Relaxed structures from a DFT study of the reaction H* + Br* → HBr(g) (recombinative desorption) at the two atoms of one dimer (Si-H and Ge-Br) on otherwise clean Si(001)-2×1

They can include metastable forms and reference structures, such as a clean host or a free molecule. Learned potentials proposed many of the starting structures, and made any amorphous part.

A slab (BrGeH33Si111), relaxed in r2SCAN+rVV10 with the first 64 atoms held:
146
Lattice="15.3748 0 0 0 15.3748 0 0 0 25" pbc="T T F"
H 1.922 0.789 6
H 5.766 0.789 6
H 9.609 0.789 6
H 13.453 0.789 6
H 1.922 3.055 6
H 5.766 3.055 6
H 9.609 3.055 6
H 13.453 3.055 6
H 1.922 4.633 6
H 5.766 4.633 6
H 9.609 4.633 6
H 13.453 4.633 6
H 1.922 6.899 6
H 5.766 6.899 6
H 9.609 6.899 6
H 13.453 6.899 6
H 1.922 8.476 6
H 5.766 8.476 6
H 9.609 8.476 6
H 13.453 8.476 6
H 1.922 10.742 6
H 5.766 10.742 6
H 9.609 10.742 6
H 13.453 10.742 6
H 1.922 12.32 6
H 5.766 12.32 6
H 9.609 12.32 6
H 13.453 12.32 6
H 1.922 14.586 6
H 5.766 14.586 6
H 9.609 14.586 6
H 13.453 14.586 6
Si 1.922 1.922 6.968
Si 5.766 1.922 6.968
Si 9.609 1.922 6.968
Si 13.453 1.922 6.968
Si 1.922 5.766 6.968
Si 5.766 5.766 6.968
Si 9.609 5.766 6.968
Si 13.453 5.766 6.968
Si 1.922 9.609 6.968
Si 5.766 9.609 6.968
Si 9.609 9.609 6.968
Si 13.453 9.609 6.968
Si 1.922 13.453 6.968
Si 5.766 13.453 6.968
Si 9.609 13.453 6.968
Si 13.453 13.453 6.968
Si 0 1.922 8.327
Si 3.844 1.922 8.327
Si 7.687 1.922 8.327
Si 11.531 1.922 8.327
Si 0 5.766 8.327
Si 3.844 5.766 8.327
Si 7.687 5.766 8.327
Si 11.531 5.766 8.327
Si 0 9.609 8.327
Si 3.844 9.609 8.327
Si 7.687 9.609 8.327
Si 11.531 9.609 8.327
Si 0 13.453 8.327
Si 3.844 13.453 8.327
Si 7.687 13.453 8.327
Si 11.531 13.453 8.327
Si 3.909 0 9.682
Si 7.675 0 9.687
Si 11.597 0 9.682
Si 15.359 0 9.687
Si 3.863 3.843 9.685
Si 7.629 3.844 9.687
Si 11.544 3.843 9.688
Si 15.316 3.841 9.678
Si 3.906 7.687 9.682
Si 7.659 7.687 9.678
Si 11.588 7.687 9.679
Si 15.359 7.687 9.685
Si 3.863 11.532 9.685
Si 7.629 11.531 9.687
Si 11.544 11.532 9.688
Si 15.316 11.534 9.678
Si 1.955 0 10.941
Si 9.646 0 10.943
Si 1.893 3.843 10.939
Si 1.952 7.688 10.942
Si 9.627 7.687 10.926
Si 1.892 11.531 10.939
Si 9.581 3.847 10.958
Si 9.581 11.527 10.958
Si 5.795 0 11.142
Si 13.481 0 11.146
Si 5.739 3.844 11.143
Si 13.431 3.833 11.131
Si 5.787 7.688 11.144
Si 13.476 7.688 11.134
Si 5.739 11.531 11.143
Si 13.43 11.542 11.131
Si 1.922 1.922 12.268
Si 9.611 1.918 12.281
Si 1.92 5.764 12.267
Si 9.571 5.781 12.262
Si 1.92 9.611 12.268
Si 9.57 9.593 12.262
Si 1.921 13.453 12.267
Si 9.61 13.457 12.281
Si 13.477 5.756 12.527
Si 13.476 9.619 12.527
Si 5.763 1.92 12.551
Si 13.452 1.921 12.557
Si 5.768 5.762 12.552
Si 5.768 9.612 12.552
Si 5.763 13.454 12.552
Si 13.452 13.454 12.557
Si 11.433 5.761 13.734
Si 11.433 9.614 13.734
Si 3.736 1.816 13.805
Si 11.428 1.794 13.823
Si 0.108 2.03 13.806
Si 7.788 2.018 13.811
Si 0.11 5.653 13.807
Si 7.797 5.708 13.802
Si 3.737 5.873 13.799
Si 3.737 9.503 13.799
Si 0.109 9.721 13.808
Si 7.797 9.666 13.803
Si 0.108 13.344 13.805
Si 7.788 13.355 13.811
Si 3.735 13.56 13.804
Si 11.428 13.581 13.823
Si 0.99 0 14.539
Si 2.851 3.846 14.537
Si 10.49 3.792 14.539
Si 0.985 7.687 14.539
Si 2.851 11.53 14.536
Si 10.49 11.583 14.539
Si 8.682 -0.001 14.555
Si 8.276 7.687 14.992
Ge 10.725 7.687 14.982
Si 8.28 3.858 15.236
Si 8.281 11.516 15.237
Si 3.214 0 15.263
Si 10.909 0 15.293
Si 0.627 3.841 15.272
Si 3.211 7.688 15.257
Si 0.626 11.534 15.271
H 7.823 7.686 16.412
Br 11.693 7.688 17.113

A slab (BrGeH33Si111), relaxed in r2SCAN+rVV10 with the first 64 atoms held:
146
Lattice="15.3748 0 0 0 15.3748 0 0 0 25" pbc="T T F"
H 1.922 0.789 6
H 5.766 0.789 6
H 9.609 0.789 6
H 13.453 0.789 6
H 1.922 3.055 6
H 5.766 3.055 6
H 9.609 3.055 6
H 13.453 3.055 6
H 1.922 4.633 6
H 5.766 4.633 6
H 9.609 4.633 6
H 13.453 4.633 6
H 1.922 6.899 6
H 5.766 6.899 6
H 9.609 6.899 6
H 13.453 6.899 6
H 1.922 8.476 6
H 5.766 8.476 6
H 9.609 8.476 6
H 13.453 8.476 6
H 1.922 10.742 6
H 5.766 10.742 6
H 9.609 10.742 6
H 13.453 10.742 6
H 1.922 12.32 6
H 5.766 12.32 6
H 9.609 12.32 6
H 13.453 12.32 6
H 1.922 14.586 6
H 5.766 14.586 6
H 9.609 14.586 6
H 13.453 14.586 6
Si 1.922 1.922 6.968
Si 5.766 1.922 6.968
Si 9.609 1.922 6.968
Si 13.453 1.922 6.968
Si 1.922 5.766 6.968
Si 5.766 5.766 6.968
Si 9.609 5.766 6.968
Si 13.453 5.766 6.968
Si 1.922 9.609 6.968
Si 5.766 9.609 6.968
Si 9.609 9.609 6.968
Si 13.453 9.609 6.968
Si 1.922 13.453 6.968
Si 5.766 13.453 6.968
Si 9.609 13.453 6.968
Si 13.453 13.453 6.968
Si 0 1.922 8.327
Si 3.844 1.922 8.327
Si 7.687 1.922 8.327
Si 11.531 1.922 8.327
Si 0 5.766 8.327
Si 3.844 5.766 8.327
Si 7.687 5.766 8.327
Si 11.531 5.766 8.327
Si 0 9.609 8.327
Si 3.844 9.609 8.327
Si 7.687 9.609 8.327
Si 11.531 9.609 8.327
Si 0 13.453 8.327
Si 3.844 13.453 8.327
Si 7.687 13.453 8.327
Si 11.531 13.453 8.327
Si 3.861 0 9.688
Si 7.621 0 9.682
Si 11.545 0 9.686
Si 15.311 0 9.681
Si 3.904 3.842 9.679
Si 7.671 3.842 9.685
Si 11.588 3.845 9.688
Si 15.359 3.842 9.682
Si 3.86 7.687 9.686
Si 7.63 7.687 9.681
Si 11.558 7.687 9.68
Si 15.313 7.687 9.683
Si 3.904 11.533 9.679
Si 7.671 11.533 9.685
Si 11.588 11.53 9.688
Si 15.359 11.532 9.683
Si 1.89 0 10.941
Si 9.574 0 10.942
Si 1.952 3.844 10.94
Si 1.891 7.687 10.944
Si 9.591 7.687 10.93
Si 1.952 11.531 10.94
Si 9.631 3.848 10.955
Si 9.631 11.527 10.955
Si 5.739 0 11.148
Si 13.426 0 11.139
Si 5.79 3.834 11.134
Si 13.483 3.843 11.138
Si 5.743 7.687 11.137
Si 13.43 7.687 11.145
Si 5.79 11.541 11.134
Si 13.483 11.532 11.138
Si 1.921 1.923 12.267
Si 9.61 1.918 12.276
Si 1.921 5.764 12.27
Si 9.639 5.778 12.265
Si 1.921 9.611 12.269
Si 9.639 9.596 12.264
Si 1.922 13.452 12.268
Si 9.61 13.456 12.277
Si 13.458 1.92 12.546
Si 5.753 5.756 12.534
Si 13.459 5.758 12.547
Si 5.752 9.618 12.534
Si 13.458 9.617 12.548
Si 13.458 13.454 12.546
Si 5.768 1.922 12.56
Si 5.768 13.453 12.559
Si 0.107 1.816 13.805
Si 7.798 1.803 13.82
Si 3.735 2.03 13.805
Si 11.433 2.018 13.804
Si 3.736 5.654 13.803
Si 11.427 5.66 13.781
Si 7.79 5.797 13.763
Si 0.106 5.871 13.806
Si 0.107 9.502 13.806
Si 7.789 9.576 13.762
Si 3.736 9.723 13.803
Si 11.426 9.716 13.781
Si 3.736 13.347 13.805
Si 11.433 13.357 13.805
Si 0.107 13.557 13.805
Si 7.796 13.571 13.82
Si 2.845 0.001 14.535
Si 10.547 0 14.548
Si 0.993 3.844 14.542
Si 8.737 3.807 14.537
Si 2.855 7.688 14.53
Si 0.993 11.529 14.542
Si 8.735 11.566 14.536
Ge 10.879 7.688 14.941
Si 8.427 7.687 15.016
Si 10.949 3.845 15.242
Si 10.947 11.529 15.242
Si 0.623 -0.001 15.263
Si 8.321 -0.001 15.283
Si 3.219 3.842 15.268
Si 0.635 7.687 15.26
Si 3.219 11.534 15.268
H 7.892 7.687 16.405
Br 11.725 7.689 17.124
